Relaxed crystal structures

Bi4O7 (Cmcm), relaxed in r2SCAN:
{"group": "Cmcm", "cell": {"a": 11.095, "b": 7.67, "c": 7.755}, "sites": [["Bi", "4a", 0, 0, 0], ["Bi", "8g", 0.2353, 0.2752, 0.25], ["Bi", "4b", 0, 0.5, 0], ["O", "16h", 0.1291, 0.3038, -0.0463], ["O", "8g", 0.1309, 0.0278, 0.25], ["O", "4c", 0, 0.3996, 0.25]]}

Bi2ZrO6 (P312), relaxed in r2SCAN:
{"group": "P312", "cell": {"a": 5.556, "c": 4.918}, "sites": [["Bi", "1a", 0, 0, 0], ["Zr", "1d", "1/3", "2/3", 0.5], ["Bi", "1f", "2/3", "1/3", 0.5], ["O", "6l", 0.3581, 0.0001, 0.2718]]}
